Relaxed point defects in SeO3 (R-3c)

Each is one defect in a periodic cell, named by the atoms that it adds and removes. Nearby atoms may have rearranged, and its site needn't be the most stable one. Unless it was free, the lattice is the bulk crystal's, which may come from another functional.

F in place of one O atom (FO71Se24, charge -1), loosely relaxed in r2SCAN+rVV10:
96
Lattice="0 -5.3343 8.1386 9.2393 -2.6671 4.0693 2.3098 6.6679 8.1386" pbc="T T T"
O 1.53 -0.112 1.033
F 3.075 -0.206 2.901
O 0.875 -1.414 3.04
O 5.435 -1.425 3.031
O 0.756 1.494 3.003
Se 0.011 -2.657 4.071
Se 2.277 1.458 4.171
O 3.946 -1.329 5.04
O 8.548 -1.317 5.033
O 1.499 -2.737 5.102
O 6.124 -2.75 5.074
O 6.155 0.048 5.08
O 1.609 2.761 5.133
O 1.402 0.095 5.164
O 3.933 1.249 5.19
Se 2.324 -3.996 6.104
Se 6.936 -3.994 6.107
Se 4.641 0.001 6.099
Se 2.32 4.052 6.133
O 0.836 -4.079 7.139
O 5.443 -4.076 7.126
O 3 -2.678 7.111
O 7.613 -2.66 7.111
O 5.447 -1.269 7.096
O 3.113 -0.103 7.094
O 7.702 -0.058 7.123
O 3.13 2.74 7.109
O 0.782 -1.274 7.196
O 5.361 1.275 7.201
Se 2.31 -1.334 8.138
Se 6.94 -1.319 8.143
Se 4.643 2.604 8.094
O 8.54 -4.024 9.143
O 3.851 -1.396 9.071
O 3.812 1.396 9.145
O 3.916 3.936 9.107
O 6.117 -5.424 9.152
O 3.947 -4.033 9.176
O 1.514 -2.561 9.175
O 6.111 -2.577 9.152
O 8.406 -1.425 9.158
O 1.639 0.014 9.163
O 6.255 -0.006 9.188
O 8.435 1.422 9.161
O 6.116 2.591 9.155
Se 4.629 5.196 10.07
Se 9.235 -2.697 10.193
Se 4.606 -2.62 10.177
Se 2.316 1.336 10.169
Se 6.938 1.336 10.17
O 3.196 -2.622 11.131
O 7.608 -5.331 11.167
O 5.43 -3.912 11.194
O 7.733 -2.759 11.194
O 5.351 -1.299 11.192
O 9.898 -1.311 11.205
O 3.143 0.084 11.179
O 7.756 0.095 11.197
O 5.447 1.268 11.196
O 10.077 1.29 11.231
O 3 2.671 11.191
O 7.624 2.667 11.186
O 5.429 4.015 11.166
Se 9.242 -7.977 12.226
Se 6.909 -4.018 12.208
Se 4.64 0.002 12.2
Se 9.252 0.006 12.212
Se 6.934 3.994 12.2
O 8.409 -4.076 13.237
O 6.256 -2.677 13.24
O 8.427 -1.252 13.225
O 3.806 -1.237 13.231
O 6.123 -0.076 13.235
O 10.748 -0.07 13.235
O 3.955 1.34 13.223
O 8.57 1.34 13.232
O 6.126 2.742 13.219
O 10.752 2.763 13.239
Se 9.223 -5.329 14.246
Se 6.941 -1.336 14.24
O 5.428 -1.449 15.231
O 7.621 0.006 15.243
O 5.445 1.408 15.247
O 10.074 1.417 15.246
O 9.909 -3.971 15.265
O 7.749 -2.577 15.27
O 10.066 -1.397 15.265
O 3.012 0.024 15.276
Se 9.255 -2.656 16.275
Se 6.933 1.331 16.273
O 6.115 -0.005 17.202
O 10.752 -2.712 17.302
O 8.569 -1.331 17.289
O 10.748 0.076 17.29
Se 9.254 -0.004 18.307
O 10.068 -1.261 19.319

F in place of one O atom (FO71Se24, atomic moments summing to 0.9 μB), loosely relaxed in r2SCAN+rVV10:
96
Lattice="0 -5.3343 8.1386 9.2393 -2.6671 4.0693 2.3098 6.6679 8.1386" pbc="T T T"
O 1.519 -0.102 1.03
O 0.855 -1.413 3.036
O 5.425 -1.416 3.039
F 3.005 -0.127 2.958
O 0.796 1.463 3.042
Se 0.003 -2.662 4.068
Se 2.26 1.483 4.189
O 3.928 -1.327 5.047
O 1.493 -2.739 5.093
O 6.111 -2.743 5.08
O 8.554 -1.322 5.078
O 1.459 0.114 5.12
O 6.123 0.065 5.08
O 3.854 1.246 5.116
O 1.583 2.758 5.137
Se 2.313 -3.994 6.102
Se 6.927 -3.992 6.105
Se 4.62 -0.017 6.096
Se 2.31 4.067 6.145
O 0.823 -4.072 7.139
O 5.432 -4.074 7.123
O 2.991 -2.669 7.117
O 7.605 -2.658 7.116
O 0.802 -1.258 7.144
O 5.428 -1.264 7.11
O 3.12 -0.09 7.106
O 7.721 -0.067 7.125
O 5.323 1.304 7.136
O 3.116 2.747 7.102
Se 2.305 -1.333 8.139
Se 6.928 -1.326 8.139
Se 4.626 2.615 8.097
O 8.555 -4.003 9.14
O 3.816 -1.405 9.125
O 3.802 1.397 9.14
O 6.104 2.586 9.147
O 3.905 3.945 9.111
O 6.108 -5.416 9.152
O 3.934 -4.024 9.176
O 1.493 -2.571 9.164
O 6.107 -2.583 9.153
O 8.41 -1.414 9.157
O 1.628 0.007 9.154
O 6.244 -0.003 9.166
O 8.424 1.425 9.159
Se 4.606 5.212 10.075
Se 6.931 -6.664 10.169
Se 9.227 -2.674 10.183
Se 4.614 -2.648 10.175
Se 2.305 1.336 10.168
Se 6.925 1.335 10.169
O 7.603 -5.328 11.179
O 5.424 -3.917 11.189
O 7.731 -2.751 11.19
O 3.147 -2.696 11.158
O 5.314 -1.318 11.195
O 9.901 -1.316 11.197
O 3.125 0.085 11.185
O 7.744 0.092 11.192
O 5.432 1.261 11.189
O 10.06 1.292 11.225
O 2.99 2.67 11.187
O 7.609 2.669 11.183
O 5.418 4.043 11.173
Se 9.232 -7.971 12.226
Se 6.914 -4.006 12.208
Se 4.622 0.004 12.204
Se 9.238 0.008 12.213
Se 6.929 3.995 12.195
O 8.415 -4.073 13.226
O 6.247 -2.671 13.229
O 3.786 -1.239 13.231
O 8.418 -1.25 13.223
O 6.109 -0.077 13.231
O 10.736 -0.072 13.228
O 3.941 1.342 13.226
O 8.559 1.342 13.232
O 6.115 2.748 13.217
O 10.741 2.766 13.235
Se 9.23 -5.317 14.248
Se 6.929 -1.333 14.24
O 5.421 -1.437 15.244
O 10.062 1.421 15.249
O 9.911 -3.977 15.266
O 7.741 -2.58 15.263
O 10.053 -1.401 15.26
O 3.004 0.031 15.278
O 7.606 0.004 15.25
O 5.435 1.413 15.252
Se 9.24 -2.652 16.279
Se 6.927 1.338 16.268
O 6.109 0.029 17.248
O 10.738 -2.709 17.307
O 8.557 -1.326 17.293
O 10.737 0.084 17.294
O 10.055 -1.247 19.331

F in place of one O atom (FO137Se46, charge +1), loosely relaxed in r2SCAN+rVV10:
184
Lattice="4.6196 -10.6686 4.0693 11.5491 -1.3336 -4.0693 6.9294 6.6679 8.1386" pbc="T T T"
Se 9.243 -2.663 -2.033
O 14.677 -6.754 -1.021
O 12.237 -5.345 -1.026
O 10.074 -3.92 -1.026
O 7.755 -2.75 -1.015
O 12.401 -2.751 -1.044
O 5.292 -1.338 -1.008
O 9.923 -1.334 -1.015
O 7.745 0.086 -1.012
O 12.4 0.078 -0.993
Se 13.864 -8.005 0
Se 6.937 -4.005 -0.002
Se 11.562 -4.014 -0.005
Se 4.622 0.009 -0.011
Se 9.241 -0.004 0
Se 13.825 0.13 0.104
O 15.515 -10.685 1.039
O 13.049 -9.255 1.024
O 10.738 -8.08 1.018
O 15.361 -8.084 1.018
O 8.564 -6.675 1.015
O 13.187 -6.671 1.016
O 6.115 -5.258 1.014
O 10.742 -5.261 1.01
O 15.351 -5.249 1.003
O 3.792 -4.094 1.006
O 8.432 -4.089 1.01
O 13.047 -4.081 1.015
O 1.591 -2.735 0.97
O 6.254 -2.673 1.012
O 10.897 -2.659 0.994
O 15.48 -2.655 0.988
O 3.802 -1.275 1.035
O 8.425 -1.257 1.013
O 13.077 -1.221 1.009
O 1.529 -0.119 1.021
O 6.102 -0.089 1.02
O 10.74 -0.081 1.019
O 15.351 -0.064 0.998
O 8.572 1.332 1.017
O 15.341 2.754 1.026
O 13.141 1.395 1.061
Se 2.276 -1.47 1.928
Se 11.555 -9.325 2.039
Se 16.18 -9.329 2.035
Se 4.619 -5.344 2.028
Se 9.247 -5.343 2.028
Se 13.859 -5.338 2.035
Se 16.172 -1.35 2.041
Se 6.933 -1.344 2.029
Se 11.549 -1.331 2.036
Se 9.244 2.668 2.036
Se 13.867 2.727 2.077
O 5.438 -6.594 3.049
O 14.681 -6.586 3.049
O 16.987 -5.415 3.046
O 5.295 -4 3.038
O 9.926 -4.005 3.038
O 14.542 -3.999 3.043
O 7.748 -2.6 3.043
O 12.377 -2.583 3.033
O 16.983 -2.599 3.046
O 5.434 -1.417 3.047
O 10.058 -1.423 3.042
O 14.681 -1.413 3.049
O 7.602 -0.007 3.047
O 12.236 0.002 3.05
O 16.84 -0.001 3.038
O 10.065 1.414 3.048
O 7.751 -10.596 3.051
O 5.448 -9.426 3.068
O 10.054 -9.407 3.056
O 14.692 -9.42 3.058
O 7.612 -8.009 3.057
O 12.232 -7.998 3.056
O 16.857 -7.996 3.056
O 10.059 -6.592 3.053
O 7.754 -5.423 3.05
O 12.367 -5.413 3.051
O 3.104 -2.591 3.05
F 2.978 -0.001 3.051
O 5.432 1.408 3.05
O 14.671 1.432 3.051
O 7.749 2.584 3.051
O 12.37 2.613 3.075
O 16.992 2.583 3.051
O 14.556 4.028 3.073
Se 6.93 -6.671 4.066
Se 11.553 -6.665 4.07
Se 16.173 -6.662 4.072
Se 4.633 -2.67 4.064
Se 9.244 -2.683 4.058
Se 13.865 -2.672 4.07
Se 18.484 -2.675 4.065
Se 6.933 1.331 4.065
Se 11.552 1.333 4.072
Se 16.171 1.332 4.068
O 8.55 -9.354 5.111
O 6.116 -7.927 5.085
O 10.736 -7.926 5.088
O 15.359 -7.916 5.089
O 8.422 -6.76 5.095
O 13.047 -6.747 5.088
O 17.67 -6.722 5.097
O 6.253 -5.338 5.081
O 10.872 -5.338 5.088
O 15.492 -5.332 5.086
O 20.111 -5.333 5.09
O 8.428 -3.931 5.08
O 13.044 -3.924 5.079
O 17.666 -3.924 5.084
O 10.738 -2.754 5.075
O 19.977 -2.751 5.083
O 6.118 -2.748 5.081
O 15.357 -2.748 5.085
O 8.561 -1.351 5.072
O 13.186 -1.338 5.081
O 17.8 -1.342 5.076
O 6.102 0.08 5.079
O 10.737 0.063 5.074
O 15.353 0.079 5.078
O 8.43 1.234 5.075
O 13.043 1.25 5.087
O 17.669 1.242 5.078
O 6.252 2.662 5.079
O 10.872 2.661 5.091
O 15.5 2.667 5.088
O 8.424 4.076 5.085
O 13.052 4.093 5.099
O 17.667 4.076 5.083
O 15.358 5.267 5.096
Se 9.252 -8.006 6.105
Se 6.934 -4.007 6.099
Se 11.551 -4.003 6.102
Se 16.172 -4.003 6.106
Se 20.791 -4 6.105
Se 9.241 -0.032 6.084
Se 13.862 -0.005 6.103
Se 18.48 -0.014 6.098
Se 6.931 3.991 6.097
Se 11.552 3.994 6.104
O 7.725 -8.084 7.12
O 9.914 -6.673 7.129
O 14.541 -6.668 7.123
O 7.746 -5.257 7.121
O 12.367 -5.255 7.121
O 21.607 -5.255 7.126
O 16.99 -5.249 7.134
O 10.057 -4.082 7.121
O 14.677 -4.081 7.122
O 19.296 -4.07 7.127
O 7.611 -2.673 7.115
O 12.233 -2.672 7.119
O 16.851 -2.668 7.12
O 21.474 -2.674 7.129
O 10.056 -1.273 7.113
O 14.678 -1.259 7.119
O 19.298 -1.261 7.12
O 7.748 -0.094 7.106
O 12.368 -0.088 7.119
O 16.987 -0.085 7.115
O 9.935 1.299 7.1
O 14.54 1.33 7.117
O 7.748 2.714 7.097
O 12.37 2.743 7.12
O 10.051 3.898 7.122
O 7.612 5.327 7.118
Se 9.238 -5.331 8.141
Se 13.862 -5.337 8.137
Se 11.55 -1.344 8.135
Se 16.173 -1.336 8.135
Se 9.247 2.601 8.093
Se 6.929 6.658 8.135
Se 18.481 -5.31 8.158
O 8.428 1.383 9.142
O 10.733 -5.418 9.156
O 15.354 -5.42 9.162
O 13.185 -4.005 9.158
O 17.797 -3.991 9.169
O 10.739 -2.594 9.161
O 15.358 -2.593 9.154
O 13.045 -1.419 9.158
O 10.872 -0.011 9.152
Se 13.865 -2.669 10.167

F in place of one O atom (FO71Se24, charge +1), loosely relaxed in HSE06:
96
Lattice="0 -5.3343 8.1386 9.2393 -2.6671 4.0693 2.3098 6.6679 8.1386" pbc="T T T"
O 1.509 -0.138 1.028
O 0.865 -1.444 3.024
O 5.446 -1.448 3.048
F 2.921 0.001 3.052
O 0.861 1.45 3.078
Se 2.273 1.467 4.175
O 1.476 -2.776 5.089
O 6.094 -2.777 5.082
O 3.968 -1.329 5.054
O 8.615 -1.335 5.113
O 6.089 0.105 5.078
O 1.508 0.151 5.08
O 3.789 1.227 5.057
O 1.626 2.733 5.124
Se 2.313 -3.997 6.1
Se 6.93 -3.996 6.103
Se 4.62 -0.03 6.093
Se 2.31 4.057 6.141
O 0.844 -4.109 7.141
O 5.452 -4.108 7.119
O 2.955 -2.668 7.12
O 7.571 -2.665 7.12
O 0.844 -1.216 7.101
O 5.451 -1.234 7.113
O 3.152 -0.119 7.11
O 7.774 -0.116 7.124
O 5.268 1.311 7.093
O 3.134 2.771 7.095
Se 4.623 -5.326 8.124
Se 2.312 -1.335 8.138
Se 6.93 -1.339 8.137
Se 4.619 2.609 8.092
O 8.621 -3.983 9.131
O 1.67 -0.004 9.148
O 6.29 -0.007 9.149
O 3.784 1.424 9.138
O 6.079 2.543 9.142
O 3.935 3.939 9.106
O 6.087 -5.448 9.154
O 3.971 -4.019 9.175
O 1.474 -2.553 9.154
O 6.096 -2.56 9.154
O 3.783 -1.454 9.162
O 8.409 -1.446 9.157
O 8.405 1.456 9.156
Se 4.582 5.198 10.064
Se 6.929 -6.665 10.17
Se 4.629 -2.668 10.173
Se 9.234 -2.662 10.179
Se 2.308 1.328 10.17
Se 6.926 1.328 10.167
O 7.568 -5.331 11.187
O 5.448 -3.892 11.187
O 3.122 -2.79 11.188
O 7.762 -2.783 11.186
O 5.255 -1.342 11.199
O 9.88 -1.329 11.189
O 3.141 0.112 11.191
O 7.766 0.118 11.19
O 5.45 1.215 11.182
O 10.076 1.248 11.212
O 2.955 2.666 11.184
O 7.565 2.669 11.177
O 5.428 4.115 11.183
Se 9.232 -7.98 12.218
Se 6.929 -4 12.207
Se 4.617 0.001 12.206
Se 9.239 0.005 12.212
Se 2.318 3.994 12.207
Se 6.937 3.991 12.196
O 8.407 -4.114 13.222
O 6.29 -2.672 13.222
O 3.768 -1.211 13.232
O 8.404 -1.215 13.225
O 6.09 -0.117 13.227
O 10.719 -0.116 13.222
O 3.982 1.338 13.227
O 8.601 1.338 13.232
O 6.093 2.781 13.211
O 10.724 2.794 13.229
Se 9.247 -5.316 14.247
Se 6.929 -1.337 14.239
O 9.883 -3.991 15.265
O 7.764 -2.552 15.26
O 5.445 -1.469 15.256
O 10.073 -1.442 15.257
O 2.965 0.025 15.277
O 7.56 -0.006 15.266
O 5.457 1.444 15.255
O 10.086 1.454 15.254
Se 9.24 -2.653 16.282
O 10.718 -2.752 17.309
O 8.596 -1.326 17.296
O 6.088 0.097 17.312
O 10.718 0.12 17.298
O 10.073 -1.211 19.338

F in place of one O atom (FO71Se24, atomic moments summing to 0.9 μB), loosely relaxed in HSE06:
96
Lattice="0 -5.3343 8.1386 9.2393 -2.6671 4.0693 2.3098 6.6679 8.1386" pbc="T T T"
O 1.496 -0.137 1.029
F 2.967 -0.159 2.926
O 0.871 -1.453 3.032
O 5.444 -1.451 3.039
O 0.8 1.505 3.041
Se 0.005 -2.661 4.066
Se 2.255 1.493 4.198
O 3.967 -1.33 5.047
O 1.475 -2.773 5.092
O 6.092 -2.776 5.081
O 8.592 -1.319 5.076
O 1.433 0.147 5.14
O 6.106 0.098 5.084
O 3.84 1.212 5.128
O 1.623 2.767 5.139
Se 2.312 -3.995 6.102
Se 6.926 -3.991 6.105
Se 4.621 -0.019 6.099
Se 2.314 4.076 6.151
O 0.84 -4.105 7.136
O 5.453 -4.109 7.123
O 2.948 -2.67 7.117
O 7.565 -2.659 7.118
O 0.815 -1.224 7.15
O 5.448 -1.233 7.111
O 3.137 -0.127 7.105
O 7.734 -0.098 7.12
O 5.284 1.298 7.145
O 3.137 2.783 7.101
Se 2.304 -1.333 8.139
Se 6.93 -1.325 8.14
Se 4.626 2.613 8.099
O 8.591 -4.005 9.141
O 3.799 -1.439 9.116
O 3.783 1.43 9.141
O 6.087 2.552 9.146
O 3.945 3.943 9.108
O 6.087 -5.451 9.154
O 3.976 -4.025 9.171
O 1.472 -2.534 9.164
O 6.088 -2.548 9.154
O 8.389 -1.448 9.16
O 1.668 0.009 9.156
O 6.285 0 9.164
O 8.406 1.459 9.158
Se 4.611 5.21 10.075
Se 6.931 -6.664 10.17
Se 9.223 -2.677 10.187
Se 4.614 -2.645 10.172
Se 2.307 1.334 10.168
Se 6.928 1.336 10.168
O 3.17 -2.723 11.146
O 7.562 -5.329 11.182
O 5.444 -3.882 11.192
O 7.75 -2.785 11.19
O 5.279 -1.311 11.19
O 9.86 -1.314 11.199
O 3.146 0.117 11.186
O 7.766 0.126 11.191
O 5.455 1.23 11.19
O 10.083 1.26 11.224
O 2.952 2.668 11.186
O 7.574 2.667 11.184
O 5.443 4.066 11.162
Se 9.235 -7.968 12.23
Se 6.91 -4.007 12.209
Se 4.624 0.005 12.202
Se 9.239 0.009 12.215
Se 6.927 3.992 12.196
O 8.395 -4.106 13.227
O 6.286 -2.67 13.228
O 3.769 -1.204 13.232
O 8.399 -1.215 13.224
O 6.091 -0.109 13.231
O 10.717 -0.105 13.229
O 3.981 1.341 13.224
O 8.599 1.341 13.23
O 6.096 2.781 13.22
O 10.72 2.8 13.233
Se 9.226 -5.314 14.248
Se 6.929 -1.332 14.24
O 5.442 -1.473 15.242
O 7.568 0.006 15.247
O 10.082 1.455 15.25
O 9.871 -3.973 15.268
O 7.76 -2.544 15.263
O 10.074 -1.434 15.262
O 2.968 0.034 15.283
O 5.452 1.445 15.251
Se 9.24 -2.65 16.28
Se 6.926 1.335 16.268
O 6.088 0.054 17.236
O 10.719 -2.737 17.312
O 8.594 -1.324 17.292
O 10.716 0.118 17.292
O 10.077 -1.213 19.332

F in place of one O atom (FO71Se24, charge -1), relaxed in HSE06:
96
Lattice="0 -5.3343 8.1386 9.2393 -2.6671 4.0693 2.3098 6.6679 8.1386" pbc="T T T"
O 1.504 -0.149 1.029
F 3.038 -0.213 2.882
O 0.892 -1.454 3.037
O 5.455 -1.459 3.031
O 0.769 1.538 3
Se 0.013 -2.659 4.07
Se 2.274 1.46 4.175
O 3.986 -1.333 5.039
O 8.586 -1.315 5.033
O 1.481 -2.774 5.097
O 6.105 -2.783 5.077
O 6.142 0.08 5.086
O 1.654 2.763 5.135
O 1.379 0.128 5.182
O 3.914 1.211 5.203
Se 2.324 -3.997 6.104
Se 6.937 -3.992 6.107
Se 4.642 -0.003 6.103
Se 2.323 4.058 6.139
O 0.853 -4.114 7.134
O 5.467 -4.113 7.124
O 2.956 -2.678 7.108
O 7.574 -2.661 7.114
O 5.464 -1.237 7.101
O 3.132 -0.142 7.097
O 7.714 -0.09 7.117
O 3.152 2.777 7.111
O 0.798 -1.238 7.197
O 5.325 1.271 7.209
Se 2.31 -1.333 8.137
Se 6.943 -1.318 8.143
Se 4.646 2.601 8.097
O 8.578 -4.03 9.148
O 3.833 -1.43 9.064
O 3.793 1.43 9.148
O 3.956 3.933 9.107
O 6.096 -5.459 9.152
O 3.99 -4.034 9.167
O 1.491 -2.523 9.17
O 6.092 -2.542 9.153
O 8.384 -1.458 9.161
O 1.679 0.015 9.166
O 6.295 -0.001 9.183
O 8.416 1.457 9.161
O 6.099 2.558 9.159
Se 4.632 5.193 10.07
Se 9.23 -2.7 10.198
Se 4.608 -2.616 10.172
Se 2.316 1.334 10.169
Se 6.94 1.337 10.172
O 3.221 -2.654 11.119
O 7.569 -5.333 11.171
O 5.453 -3.875 11.195
O 7.753 -2.794 11.193
O 5.318 -1.288 11.184
O 9.855 -1.311 11.211
O 3.162 0.119 11.183
O 7.777 0.13 11.197
O 5.469 1.239 11.198
O 10.097 1.255 11.23
O 2.961 2.669 11.19
O 7.588 2.665 11.19
O 5.455 4.041 11.158
Se 9.242 -7.974 12.226
Se 6.903 -4.019 12.208
Se 4.641 0.003 12.199
Se 9.252 0.005 12.214
Se 6.934 3.992 12.2
O 8.394 -4.109 13.231
O 6.295 -2.675 13.236
O 3.788 -1.202 13.233
O 8.406 -1.217 13.227
O 6.102 -0.11 13.237
O 10.726 -0.103 13.237
O 3.994 1.34 13.222
O 8.611 1.339 13.232
O 6.108 2.776 13.221
O 10.73 2.797 13.234
Se 9.219 -5.324 14.242
Se 6.94 -1.336 14.241
O 5.449 -1.483 15.234
O 7.58 0.007 15.241
O 5.464 1.44 15.244
O 10.095 1.452 15.245
O 9.867 -3.967 15.266
O 7.768 -2.542 15.269
O 10.086 -1.431 15.266
O 2.974 0.024 15.279
Se 9.254 -2.656 16.276
Se 6.932 1.331 16.272
O 6.094 0.025 17.197
O 10.73 -2.743 17.309
O 8.606 -1.33 17.288
O 10.726 0.108 17.288
Se 9.253 -0.003 18.306
O 10.087 -1.226 19.319
